Relaxed structures: Ir3Mg on amorphous SiO2

The learned potential PET-MAD made the oxide and the electrode by melting and quenching. DFT then relaxed the atoms toward forces of 0.1 eV/Å.

A periodic stack of oxide and electrode (Ir56Mg18O68Si34), relaxed in r2SCAN:
176
Lattice="10.5 0 0 0 10.5 0 0 0 26.1651" pbc="T T T"
O 1.959 2.704 0.048
Si 5.397 0.48 0.071
O 6.454 7.073 0.231
Si 2.19 6.804 0.259
Si 5.031 7.908 0.333
O 8.889 8.248 0.27
O 3.958 1.075 0.47
O 1.731 5.268 0.551
O 8.312 2.57 0.702
Si 7.854 7.312 1.069
Si 2.829 1.984 1.181
O 6.469 0.709 1.258
O 1.844 7.825 1.468
O 8.719 6.017 1.605
Si 7.785 1.468 1.837
O 4.713 8.205 1.889
O 1.755 1.102 1.999
O 8.9 0.34 2.218
O 3.522 3.036 2.213
O 7.333 8.016 2.428
Si 5.837 8.246 3.014
Si 1.612 8.374 2.996
O 0.03 8.83 3.006
Si 9.024 5.643 3.156
O 7.354 2.155 3.25
Si 9.59 10.084 3.504
Si 1.718 0.725 3.579
O 10.213 4.559 3.623
O 2.374 9.71 3.567
O 5.898 9.667 3.744
Si 3.57 3.071 3.842
O 7.641 5.164 3.861
O 2.263 7.161 3.897
O 5.436 7.06 4.03
O 0.194 0.623 4.13
O 9.678 6.753 4.218
O 3.265 4.611 4.322
O 2.524 1.912 4.354
O 5.022 2.652 4.365
O 8.434 9.664 4.59
Si 6.543 2.216 4.672
Si 2.74 6.018 4.937
Si 10.354 5.475 5.045
Si 6.862 9.799 5.054
O 6.612 0.821 5.515
Si 7.637 4.851 5.481
Si 5.583 7.073 5.635
O 7.185 3.324 5.65
O 1.325 5.644 5.702
O 3.943 6.612 6.024
O 6.269 8.544 5.998
O 9.168 5.01 6.065
O 6.551 5.884 6.125
Mg 3.665 6.151 8.153
Ir 8.788 9.301 8.639
Ir 8.492 1.297 8.827
Ir 1.72 1.452 9.123
Ir 8.254 6.769 9.128
Ir 5.484 4.288 9.175
Ir 6.185 1.892 9.325
Ir 3.952 0.146 9.418
Ir 1.752 4.178 9.493
Ir 7.99 3.995 9.624
Ir 1.842 9.292 9.551
Mg 6.419 9.438 9.571
Ir 5.953 6.61 9.73
Ir 3.77 2.673 9.935
Ir 1.791 6.724 9.969
Ir 10.252 0.118 10.194
Ir 10.192 2.744 10.156
Ir 10.117 5.363 10.222
Ir 10.113 7.975 10.306
Ir 4.016 8.139 10.303
Ir 3.809 5.296 10.942
Mg 7.795 1.396 11.42
Ir 5.161 0.862 11.482
Mg 2.256 1.103 11.604
Mg 6.331 4.253 11.808
Mg 7.967 6.672 11.794
Ir 8.88 9.393 12.144
Ir 9.179 4.042 12.205
Mg 1.578 4.225 12.164
Ir 1.085 9.357 12.19
Ir 5.415 7.059 12.278
Ir 2.589 7.113 12.404
Ir 4.148 2.861 12.54
Ir 6.407 9.402 12.522
Ir 10.161 1.339 12.579
Ir 3.734 9.462 12.678
Mg 10.477 6.967 12.958
Ir 4.014 5.26 13.593
Ir 5.193 0.744 14.103
Mg 7.864 2.828 14.147
Ir 0.194 3.13 14.292
Ir 6.429 5.797 14.326
Ir 8.128 7.864 14.27
Ir 10.138 9.695 14.329
Ir 7.71 0.022 14.497
Mg 2.345 0.471 14.454
Ir 2.691 3.226 14.618
Ir 9.025 5.298 14.552
Ir 1.875 8.384 14.576
Mg 4.594 8.032 14.767
Ir 5.343 3.416 14.905
Mg 1.774 5.707 15.024
Ir 10.252 7.49 15.828
Ir 9.442 1.267 16.002
Ir 6.764 1.668 16.197
Ir 4.039 1.671 16.278
Ir 5.834 9.774 16.336
Ir 4.643 5.607 16.354
Ir 1.379 1.929 16.456
Ir 7.297 4.318 16.487
Ir 6.811 7.148 16.454
Ir 9.954 3.881 16.59
Ir 0.827 9.886 16.602
Mg 8.459 9.36 16.82
Ir 2.43 7.652 16.96
Ir 2.751 4 17.101
Ir 8.901 6.092 17.399
Ir 1.036 5.719 17.588
Mg 3.214 10.205 17.698
Ir 4.757 7.959 17.766
Mg 5.241 3.367 17.93
Mg 8.432 2.435 18.13
Mg 0.14 8.026 18.519
Mg 3.819 5.853 19.067
O 3.221 10.062 19.68
Si 4.358 8.758 19.889
O 7.768 0.061 20.308
O 9.855 8.692 20.295
O 5.348 6.331 20.439
O 4.494 3.987 20.46
O 2.871 1.93 20.666
O 5.519 9.649 20.676
O 5.567 1.765 20.867
Si 2.713 0.366 20.983
Si 8.448 9.277 21.044
Si 6.369 0.404 21.149
Si 4.215 2.599 21.262
O 3.596 8.176 21.317
O 1.196 10.44 21.285
Si 5.146 5.181 21.469
O 7.471 8.115 21.581
Si 0.217 9.247 21.645
O 3.641 0.06 22.29
O 9.365 9.881 22.271
O 6.305 4.368 22.376
O 3.894 5.436 22.534
O 0.795 8.031 22.52
O 6.942 0.486 22.68
Si 3.918 8.983 22.696
O 3.915 2.865 22.831
Si 6.835 7.886 23.084
O 5.426 8.702 23.235
Si 3.688 4.266 23.648
O 6.428 6.442 23.614
O 2.814 8.799 23.893
Si 6.402 4.871 23.963
O 8.123 8.203 23.995
Si 1.277 8.313 24.064
Si 7.389 0.984 24.162
O 8.381 2.268 24.177
O 2.213 4.356 24.3
O 4.979 4.426 24.657
O 0.089 9.265 24.672
O 5.984 1.252 24.932
O 7.631 4.496 24.969
Si 9.006 9.051 25.032
O 1.316 7.08 25.079
O 8.231 10.455 25.092
Si 8.672 3.296 25.422
O 10.22 3.862 25.433
Si 1.339 4.072 25.66
O 5.233 9.394 25.873
O 3.767 7.019 26.006

A periodic stack of oxide and electrode (Ir56Mg18O68Si34), relaxed in r2SCAN:
176
Lattice="10.5 0 0 0 10.5 0 0 0 26.9502" pbc="T T T"
O 3.984 0.274 0.104
O 1.626 5.963 0.105
O 2.876 3.709 0.749
O 5.594 8.837 0.925
Si 6.969 8.019 0.968
O 10.292 7.618 1.139
Si 0.784 6.378 1.416
O 8.156 9.039 1.353
Si 4.531 9.964 1.364
O 10.43 5.048 1.804
O 2.006 1.445 2.021
Si 9.599 8.788 2.019
O 3.284 9.091 1.959
O 10.447 10.159 1.963
O 6.848 6.847 2.141
Si 2.715 2.928 2.19
O 5.252 0.521 2.36
O 10.139 2.311 2.526
O 1.765 6.94 2.603
Si 0.575 0.971 2.662
Si 0.077 3.846 2.886
O 4.32 6.77 2.873
Si 3.07 7.823 2.941
O 4.104 2.739 3.005
O 1.689 3.767 3.155
Si 5.807 7.148 3.339
O 9.362 8.249 3.542
Si 4.956 1.484 3.634
O 5.966 8.742 3.743
O 9.618 4.303 4.074
O 0.77 0.508 4.218
O 6.274 2.054 4.416
O 3.051 8.471 4.422
O 4.027 0.575 4.622
O 6.057 6.742 4.975
Si 9.18 8.054 5.132
Si 6.208 8.417 5.342
Si 3.604 9.694 5.35
Si 9.007 4.789 5.46
O 9.154 6.448 5.508
O 7.427 4.24 5.62
O 7.761 8.689 5.704
Si 0.755 10.369 5.697
Si 7.073 2.517 5.805
O 10.345 8.98 5.826
O 8.614 1.954 5.942
O 4.978 9.138 6.118
O 2.272 10.028 6.226
O 9.87 4.074 6.652
O 0.246 0.961 6.785
Mg 6.134 5.553 6.846
O 6.29 2.142 7.108
Si 9.669 2.275 7.226
Mg 9.54 4.944 8.441
Mg 9.255 8.385 8.666
Mg 0.76 0.213 8.765
Mg 6.998 1.906 8.969
Ir 4.421 6.605 8.975
Ir 7.243 6.543 9.101
Ir 5.769 4.469 9.297
Mg 1.737 6.371 9.288
Mg 5.776 8.903 9.377
Ir 9.652 2.422 9.477
Ir 3.391 4.182 9.788
Mg 4.08 0.816 9.87
Ir 1.724 2.36 9.852
Ir 3.245 8.358 10.256
Ir 7.979 4.275 10.414
Ir 9.515 6.518 10.525
Ir 0.728 8.611 10.509
Ir 9.264 0.048 10.693
Ir 0.652 4.437 10.661
Ir 7.833 8.511 10.883
Ir 6.451 0.316 11.427
Ir 1.454 0.468 11.417
Ir 5.864 2.879 11.376
Mg 5.433 5.986 11.356
Ir 8.38 2.188 11.891
Ir 3.321 2.284 11.912
Ir 2.881 4.929 12.109
Ir 1.021 6.635 12.225
Ir 3.826 10.045 12.238
Ir 5.842 8.472 12.415
Ir 9.637 4.901 12.678
Ir 3.502 7.402 12.72
Ir 7.832 6.821 12.91
Mg 9.436 8.86 12.907
Ir 7.089 4.424 13.023
Ir 10.284 0.742 13.295
Mg 1.227 3.236 13.279
Ir 1.518 8.976 13.264
Ir 4.6 3.771 13.633
Ir 5.175 1.266 13.668
Ir 7.706 0.627 13.91
Ir 2.444 0.935 14.016
Ir 5.505 6.369 14.083
Ir 9.21 2.959 14.243
Ir 10.262 6.769 14.45
Ir 2.932 5.589 14.63
Ir 7.156 8.618 14.602
Mg 4.205 9.251 14.782
Ir 6.727 2.871 15.174
Ir 9.33 9.709 15.506
Ir 0.493 1.71 15.645
Ir 2.932 3.004 15.633
Mg 7.608 5.52 15.578
Ir 0.65 4.453 15.706
Ir 1.262 9.564 15.694
Ir 5.013 4.47 16.148
Ir 5.194 1.064 16.343
Ir 1.41 6.986 16.352
Ir 7.783 0.964 16.495
Ir 4.592 6.969 16.457
Ir 9.002 3.37 16.734
Ir 2.689 0.744 16.91
Ir 8.055 7.98 16.911
Ir 5.84 9.142 16.92
Ir 9.602 6.074 17.06
Ir 3.091 8.78 17.237
Ir 2.811 5.112 17.278
Mg 6.59 2.967 17.911
Mg 1.216 2.947 17.951
Mg 10.486 8.614 17.992
Ir 3.995 2.804 18.122
Mg 5.023 5.642 18.68
Mg 4.752 10.473 18.979
O 0.311 3.148 19.725
O 5.833 9.471 20.335
Si 3.899 2.408 20.399
O 8.439 4.362 20.503
O 5.923 5.579 20.514
O 0.055 8.425 20.683
Si 10.032 4.204 20.76
O 4.328 0.872 20.934
O 0.436 0.667 20.956
O 0.15 5.7 20.972
Si 0.866 2.231 21.076
O 2.416 2.47 21.234
Si 7.477 5.506 21.152
O 8.326 6.873 21.179
Si 9.934 7.081 21.436
O 4.833 3.316 21.478
Si 5.226 10.154 21.606
Si 0.276 9.743 21.703
Si 5.33 4.738 21.929
O 10.429 3.216 22.015
O 4.188 9.17 22.431
O 9.36 9.742 22.529
O 6.851 4.901 22.552
O 1.557 9.432 22.643
O 6.267 0.222 22.764
O 4.242 5.463 22.846
O 10.088 7.369 23.051
Si 2.924 8.944 23.385
Si 9.178 8.587 23.688
O 2.827 7.383 23.857
O 7.742 7.878 23.928
O 0.044 1.482 24.108
Si 3.902 6.229 24.238
Si 6.351 0.363 24.365
O 5.292 6.921 24.736
O 3.141 9.778 24.749
O 7.846 0.932 24.807
O 5.042 1.216 24.872
Si 9.441 0.629 25.049
Si 6.555 7.879 25.041
O 9.605 9.481 25
O 6.127 9.435 25.127
O 3.316 5.145 25.328
Si 0.864 2.07 25.445
Si 3.667 0.591 25.514
O 2.411 1.608 25.477
O 1.051 3.667 25.767
O 10.209 1.291 26.388
Si 2.244 4.587 26.439
O 7.183 7.377 26.459

A periodic stack of oxide and electrode (Ir56Mg18O68Si34), relaxed in r2SCAN:
176
Lattice="10.5 0 0 0 10.5 0 0 0 27.5471" pbc="T T T"
O 0.052 8.176 0.119
O 0.6 5.6 0.508
Si 9.943 6.735 0.455
O 2.941 4.512 1.023
Si 2.979 2.875 1.108
O 5.438 8.429 1.164
O 0.509 0.048 1.272
Si 0.234 1.647 1.455
O 9.112 6.917 1.802
O 4.237 2.227 1.87
O 1.624 2.375 1.861
O 6.097 0.286 2.202
O 9.52 1.851 2.503
Si 5.929 9.179 2.526
Si 5.332 1.571 2.859
O 7.372 8.559 3.011
Si 8.537 7.425 3.218
O 6.228 2.834 3.364
O 4.718 9.003 3.625
O 7.867 6.107 3.866
Si 9.399 2.278 4.074
O 9.457 3.903 4.086
O 4.735 0.961 4.236
O 9.825 7.812 4.168
O 2.401 10.464 4.417
O 3.703 4.88 4.488
Si 3.987 10.072 4.646
O 0.204 1.592 4.721
O 7.995 1.895 4.876
Si 6.683 2.936 4.936
Si 8.583 5.043 4.85
O 1.511 6.295 5.107
Si 1.64 1.135 5.305
O 2.655 2.441 5.318
Si 0.069 7.062 5.448
Si 3.765 3.582 5.527
O 7.34 4.285 5.551
Si 3.011 5.915 5.599
O 5.254 2.972 5.78
O 9.56 5.831 5.849
O 3.738 7.188 6.228
O 4.173 9.691 6.207
O 3.207 4.625 6.738
O 0.331 7.977 6.711
O 1.394 0.617 6.792
Si 3.915 8.452 7.375
Mg 0.376 9.666 7.767
Mg 2.831 0.811 8.124
Mg 1.024 6.777 8.333
Mg 3.619 4.431 8.682
Mg 7.472 4.391 9.167
Ir 2.536 8.898 9.236
Ir 5.179 8.413 9.308
Mg 10.476 2.594 9.387
Ir 9.515 5.949 9.882
Ir 7.928 8.157 10.036
Ir 9.197 10.42 9.995
Ir 2.647 2.466 10.093
Ir 6.625 10.431 10.096
Ir 5.417 2.309 10.219
Ir 3.303 6.655 10.176
Ir 0.1 8.307 10.2
Ir 5.871 6.199 10.298
Ir 1.37 4.817 10.359
Ir 4.037 0.134 10.458
Ir 7.932 2.134 10.454
Ir 1.265 0.225 10.603
Ir 4.153 4.441 11.198
Ir 9.539 4.03 11.563
Ir 6.658 4.093 11.792
Ir 9.937 1.525 11.965
Ir 7.829 6.392 12.04
Ir 6.572 8.764 12.108
Mg 1.975 8.403 12.236
Ir 3.872 1.999 12.301
Ir 10.392 6.554 12.287
Ir 1.454 3.015 12.411
Mg 9.233 9.15 12.356
Mg 4.591 6.942 12.494
Mg 6.719 1.005 12.68
Ir 2.317 5.621 12.652
Ir 4.26 9.799 12.864
Ir 1.843 0.45 13.145
Ir 8.234 3.926 13.899
Ir 5.54 3.139 13.956
Ir 0.182 4.599 14.01
Ir 6.33 5.706 14.098
Ir 9.157 1.229 14.215
Ir 3.063 3.753 14.335
Ir 7.638 9.51 14.513
Ir 5.42 8.251 14.55
Ir 3.901 1.123 14.706
Mg 8.823 6.824 14.657
Ir 1.226 6.944 14.701
Mg 0.199 9.559 14.772
Ir 2.903 9.137 15.002
Ir 3.755 6.19 15.083
Mg 1.155 1.988 15.205
Ir 6.781 1.36 15.422
Ir 6.675 4.065 16.144
Ir 8.851 2.822 16.289
Ir 0.074 5.29 16.45
Ir 6.366 6.61 16.466
Ir 8.904 0.085 16.619
Ir 4.637 2.667 16.618
Ir 2.455 4.118 16.838
Ir 6.391 9.713 16.789
Ir 0.232 8.216 16.936
Ir 3.951 0.007 16.981
Ir 4.314 7.994 16.983
Ir 8.312 7.971 17
Ir 0.971 0.179 17.263
Ir 2.192 6.63 17.274
Ir 0.372 2.828 17.602
Mg 4.619 5.204 17.82
Mg 8.379 5.334 17.788
Mg 6.735 1.599 18.048
Ir 2.669 1.903 17.987
Mg 2.376 8.956 18.588
Mg 1.072 5.015 19.003
O 7.114 1.448 20.138
O 9.431 2.709 20.512
O 9.694 0.005 20.751
Si 8.701 1.286 20.794
O 10.163 7.819 20.967
O 0.166 5.1 21.063
Si 6.451 1.281 21.716
Si 9.881 3.73 21.66
O 5.551 10.436 21.671
Si 9.947 9.242 21.76
Si 0.2 6.577 21.864
O 7.993 1.257 22.278
O 1.697 6.932 22.383
O 8.604 4.276 22.519
O 3.505 8.861 22.609
O 8.602 9.097 22.64
O 5.66 2.308 22.716
O 0.319 2.909 22.695
O 0.818 9.367 22.684
Si 4.853 9.688 22.951
O 9.717 6.481 23.148
Si 2.047 8.354 23.131
O 6.058 8.738 23.523
Si 8.967 5.207 23.817
Si 7.617 9.099 23.904
O 4.403 0.388 23.965
Si 4.979 1.908 24.164
Si 0.125 2.944 24.312
O 7.569 0.048 24.593
O 3.908 3.027 24.604
O 10.117 4.444 24.677
O 7.68 5.6 24.701
O 2.127 8.101 24.733
O 9.506 1.971 24.922
O 1.48 2.441 24.982
O 8.205 8.095 25.009
O 5.945 1.818 25.461
Si 2.732 3.123 25.713
Si 7.786 6.781 25.833
Si 6.909 0.621 25.952
O 2.295 4.639 26.069
O 4.346 8.449 26.143
Si 2.772 8.213 26.227
O 10.23 10.392 26.325
Si 9.543 1.355 26.411
O 6.471 7.14 26.681
O 8.952 6.302 26.814
O 6.286 9.896 26.768
O 8.02 1.258 26.918
O 2.131 9.495 26.974
O 3.057 2.356 27.104
Si 5.634 8.47 27.106
O 2.629 6.907 27.172
O 10.322 2.233 27.532
Si 2.113 5.419 27.489
Si 0.604 9.657 27.471

A periodic stack of oxide and electrode (Ir56Mg18O68Si34), relaxed in r2SCAN:
176
Lattice="10.5 0 0 0 10.5 0 0 0 26.4255" pbc="T T T"
O 3.3 8.588 0.157
Si 7.408 3.868 0.326
O 6.094 4.818 0.303
O 0.116 2.673 0.611
Si 4.583 5.253 0.737
O 8.745 4.59 0.881
O 2.595 1.947 1.079
O 8.757 9.304 1.124
O 7.186 2.579 1.278
O 0.785 5.091 1.35
Si 10.121 3.966 1.462
O 4.512 6.64 1.582
Si 3.456 7.872 1.624
O 3.981 4.089 1.673
O 4.943 1.663 2.124
Si 3.618 2.589 2.148
O 9.86 7.114 2.148
O 2.01 7.323 2.061
Si 0.78 6.36 2.367
Si 9.268 8.579 2.471
Si 6.42 2.091 2.621
O 3.936 8.999 2.653
O 9.919 3.668 3.056
O 10.477 9.347 3.192
O 7.278 0.932 3.374
O 7.985 8.576 3.453
O 2.957 2.655 3.618
O 6.208 3.291 3.718
O 7.253 6.058 3.757
O 0.837 1.133 3.869
O 0.836 5.736 3.871
Si 4.365 9.18 4.195
Si 7.08 7.603 4.338
Si 0.03 4.414 4.38
O 4.758 0.232 4.46
O 5.596 8.157 4.475
Si 0.146 10.304 4.481
Si 1.857 2.101 4.673
Si 7.808 0.834 4.933
O 9.188 0.108 5.067
O 0.998 3.403 5.188
Si 7.825 5.592 5.229
O 3.167 8.936 5.226
Si 6.484 3.173 5.323
O 9.306 4.947 5.331
O 7.892 2.37 5.461
O 0.923 9.718 5.745
O 7.756 7.137 5.804
O 2.486 1.2 5.857
O 6.763 0.103 5.95
Si 5.23 0.678 5.963
O 5.31 2.311 6.038
O 6.736 4.634 5.95
Si 2.488 10.042 6.296
O 4.244 10.437 7.011
Ir 2.156 8.867 8.376
Mg 9.402 6.018 8.53
Ir 0.479 0.383 9.041
Ir 3.968 0.161 9.127
Ir 6.713 1.1 9.217
Ir 1.72 6.351 9.34
Ir 9.175 2.354 9.446
Ir 6.679 3.767 9.352
Ir 4.036 7.516 9.378
Ir 6.406 8.982 9.405
Ir 4.029 4.875 9.515
Ir 6.294 6.276 9.465
Ir 10.456 8.401 9.479
Ir 2.148 2.266 9.613
Ir 0.52 4.18 9.946
Ir 4.692 2.4 10.037
Ir 8.732 10.264 10.016
Ir 8.258 7.609 10.409
Ir 8.532 4.748 10.779
Mg 2.127 9.104 10.972
Mg 5.482 10.408 11.315
Ir 0.398 1.28 11.383
Ir 10.468 6.463 11.391
Mg 7.774 2.228 11.504
Ir 3.111 6.335 11.553
Ir 5.414 7.628 11.58
Ir 3.074 1.055 11.705
Ir 2.917 3.741 11.673
Mg 5.708 4.904 11.843
Ir 10.451 3.834 12.394
Mg 9.623 9.01 12.469
Ir 5.229 2.378 12.604
Ir 7.793 6.592 12.674
Ir 3.869 9.13 13.09
Ir 1.554 7.707 13.319
Ir 6.761 8.927 13.296
Ir 6.928 0.806 13.428
Ir 1.435 10.34 13.449
Ir 8.121 4.124 13.509
Ir 1.849 5.154 13.578
Ir 1.683 2.418 13.693
Mg 9.546 1.239 13.805
Ir 4.063 6.659 13.937
Mg 4.046 3.926 14.248
Mg 9.985 6.022 14.192
Mg 4.112 0.879 14.484
Ir 6.215 5.653 14.755
Ir 8.103 7.695 15.064
Mg 6.531 2.832 15.167
Ir 10.425 8.916 15.166
Mg 5.336 8.655 15.321
Ir 10.138 3.142 15.418
Ir 2.622 8.987 15.442
Mg 7.546 0.018 15.759
Ir 1.604 0.973 15.821
Ir 1.654 6.557 15.896
Ir 2.049 3.832 16.003
Ir 8.288 4.896 16.131
Ir 4.02 5.567 16.402
Ir 9.863 6.682 16.841
Ir 9.896 0.639 16.877
Ir 6.532 7.021 16.994
Ir 3.831 0.134 17.089
Ir 8.322 2.589 17.174
Ir 4.009 7.93 17.326
Ir 8.701 8.864 17.34
Ir 3.921 2.861 17.406
Ir 6.064 1.531 17.48
Mg 1.027 8.872 17.69
Ir 6.074 9.446 17.729
Mg 6.127 4.458 17.774
Mg 0.06 4.33 17.853
Mg 1.895 1.399 18.465
Mg 8.102 0.48 19.002
Si 4.021 3.534 19.592
O 5.3 4.797 19.575
O 1.367 1.44 20.285
O 2.505 3.84 20.259
O 7.566 3.456 20.473
O 10.283 3.469 20.719
Si 6.089 4.093 20.846
O 8.929 1.132 20.931
O 4.913 2.958 20.95
O 10.233 9.156 20.949
Si 1.366 2.864 20.969
Si 8.868 2.809 21.205
O 8.355 6.975 21.444
O 6.308 5.252 21.949
Si 9.684 10.461 21.853
Si 9.396 8.104 21.961
O 1.543 2.852 22.579
Si 7.361 6.305 22.583
O 8.636 9.435 22.626
O 8.553 2.946 22.772
O 0.13 0.591 22.995
O 10.367 7.331 23.003
O 6.698 7.591 23.282
O 2.276 5.099 23.521
O 8.226 5.463 23.649
Si 1.389 3.794 23.87
Si 8.735 3.972 24.023
O 10.328 4.058 24.24
O 3.282 7.407 24.161
O 4.901 9.425 24.318
Si 0.434 0.071 24.529
Si 6.263 8.501 24.542
O 1.058 9.089 24.454
Si 0.267 7.675 24.55
Si 2.617 6.069 24.759
O 7.826 3.418 25.234
Si 4.099 8.309 25.217
O 2.032 3.316 25.27
O 1.151 6.559 25.293
O 7.323 9.407 25.29
O 9.564 0.065 25.37
O 1.442 0.939 25.391
O 9.434 7.904 25.428
O 5.503 7.507 25.597
O 3.588 5.455 25.885
Si 8.771 9.292 25.952
Si 1.528 2.228 26.355

A periodic stack of oxide and electrode (Ir56Mg18O68Si34), relaxed in r2SCAN:
176
Lattice="10.5 0 0 0 10.5 0 0 0 27.0371" pbc="T T T"
O 4.726 4.419 0.138
Si 10.243 6.019 0.25
O 0.289 1.724 0.473
Si 9.886 3.088 0.643
O 3.575 7.945 0.625
O 6.201 9.861 0.634
O 0.011 4.55 0.879
O 10.395 9.622 0.931
O 9.794 7.086 1.373
Si 4.73 5.147 1.588
O 5.992 6.235 1.612
O 8.843 2.923 1.868
O 3.237 5.74 1.851
Si 3.02 7.358 2.027
Si 10.497 8.405 2.023
Si 6.602 10.086 2.174
O 8.142 0.092 2.339
O 1.52 7.92 2.263
O 5.634 0.843 2.614
O 5.349 4.389 2.917
Si 6.474 5.639 3.103
O 6.387 8.778 3.064
O 8.006 5.08 3.183
O 3.909 7.835 3.232
Si 8.692 3.615 3.342
O 9.775 8.914 3.393
Si 9.038 10.357 3.686
O 10.27 0.917 3.885
Si 4.944 0.777 4.044
O 10.161 3.525 4.096
O 3.449 1.4 4.204
O 7.683 2.742 4.237
Si 5.223 8.13 4.16
O 6.116 6.678 4.253
O 4.808 9.78 4.559
O 8.025 0.15 4.949
Si 10.431 2.146 4.96
O 5.836 1.527 5.217
Si 7.721 1.718 5.514
Si 2.809 1.229 5.684
O 1.392 2.008 5.705
O 4.609 7.862 5.749
O 9.279 2.027 6.085
O 2.837 10.204 6.264
Si 4.148 9.156 6.606
O 3.859 2.088 6.708
Si 5.446 1.438 6.933
O 5.41 10.277 6.927
O 6.972 2.159 7.034
Mg 2.961 3.401 8.016
Ir 5.947 6.294 8.801
Ir 4.26 8.28 8.771
Mg 7.177 3.029 8.939
Ir 0.715 5.569 8.948
Ir 3.395 5.865 8.893
Ir 8.477 5.981 8.873
Ir 5.373 0.116 9.021
Mg 1.046 0.066 9.339
Ir 10.011 7.903 9.298
Ir 1.931 7.806 9.736
Ir 7.68 0.376 10.029
Ir 9.536 3.966 9.959
Ir 3.546 1.629 10.055
Ir 1.362 2.999 10.139
Ir 4.809 4.17 10.145
Ir 7.499 8.129 10.138
Ir 3.333 9.673 10.772
Ir 6.972 5.629 10.987
Mg 4.539 6.842 11.099
Ir 9.655 9.61 11.072
Ir 9.812 1.701 11.173
Mg 2.09 5.434 11.166
Ir 5.894 1.951 11.292
Mg 9.59 6.349 11.353
Ir 5.815 9.767 11.466
Ir 1.705 0.891 11.884
Ir 7.989 3.443 11.953
Ir 3.259 3.139 12.116
Ir 0.307 3.938 12.37
Mg 1.276 8.362 12.359
Ir 7.888 0.521 12.572
Ir 5.62 4.215 12.711
Ir 6.453 7.55 12.673
Ir 4.017 8.603 13.088
Ir 8.84 8.325 13.164
Mg 4.203 0.891 13.303
Ir 10.279 0.18 13.498
Ir 7.979 5.646 13.531
Ir 2.276 4.946 13.805
Ir 10.482 6.092 13.883
Ir 4.537 6.254 13.93
Ir 6.558 2.205 14.026
Mg 9.277 2.774 14.1
Mg 6.409 9.748 14.181
Mg 1.66 2.358 14.252
Ir 2.12 10.066 14.36
Ir 4.251 3.251 14.74
Ir 2.233 7.388 14.718
Mg 10.286 8.504 15.204
Ir 6.992 7.424 15.267
Ir 8.314 0.587 15.424
Ir 6.271 5.041 15.616
Mg 4.322 8.731 15.665
Ir 8.943 5.273 16.002
Ir 0.335 0.75 16.057
Ir 5.728 0.933 16.153
Ir 7.714 3.001 16.25
Ir 3.724 5.332 16.234
Ir 3.264 0.914 16.303
Ir 1.138 5.408 16.285
Ir 10.356 3.21 16.437
Ir 2.42 3.175 16.709
Ir 1.903 9.336 16.864
Ir 6.942 9.313 16.942
Ir 5.322 7.019 17.271
Mg 5.173 3.294 17.385
Ir 10.393 7.242 17.444
Ir 9.388 9.538 17.405
Ir 2.635 7.122 17.64
Mg 7.837 6.736 18.011
Mg 9.023 1.576 18.099
Mg 4.392 9.438 18.247
Mg 0.974 8.8 19.223
O 7.641 4.428 19.821
O 9.987 2.779 20.062
O 10.115 5.54 20.191
Si 9.205 4.205 20.388
O 0.827 0.423 21.148
O 0.811 8.156 21.185
Si 10.41 1.814 21.368
Si 7.11 4.632 21.424
Si 0.317 6.48 21.363
O 8.94 1.054 21.542
O 8.022 8.619 21.55
O 7.046 6.223 21.671
O 8.585 4.069 21.937
O 1.523 5.513 21.853
O 5.783 3.903 21.962
Si 0.699 9.583 22.133
Si 8.404 10.106 22.151
O 0.714 2.904 22.354
O 9.624 6.686 22.409
Si 8.09 7.222 22.418
O 3.24 3.614 22.761
Si 1.715 4.193 22.828
O 6.979 10.487 22.759
O 9.782 9.659 22.922
Si 4.801 3.368 23.184
O 1.796 9.74 23.278
O 5.17 1.791 23.401
Si 6.468 0.966 23.927
O 7.72 7.202 23.973
O 7.725 1.946 24.285
O 1.434 4.914 24.282
O 0.943 7.685 24.505
O 5.106 4.114 24.565
Si 1.41 9.244 24.802
Si 1.677 6.327 25.099
O 6.241 0.044 25.215
O 3.256 6.686 25.224
O 0.372 10.259 25.527
Si 7.803 6.79 25.552
O 2.779 9.256 25.625
O 5.222 8.28 25.679
Si 8.02 2.168 25.875
O 6.723 5.621 25.854
Si 5.837 4.274 26.014
O 9.202 6.148 26.045
Si 3.709 8.008 26.083
O 9.179 3.231 26.207
O 7.666 8.267 26.227
Si 6.381 9.264 26.217
O 6.652 2.901 26.384
O 8.615 0.754 26.502
O 1.191 6.3 26.629
Si 10.169 0.317 26.912
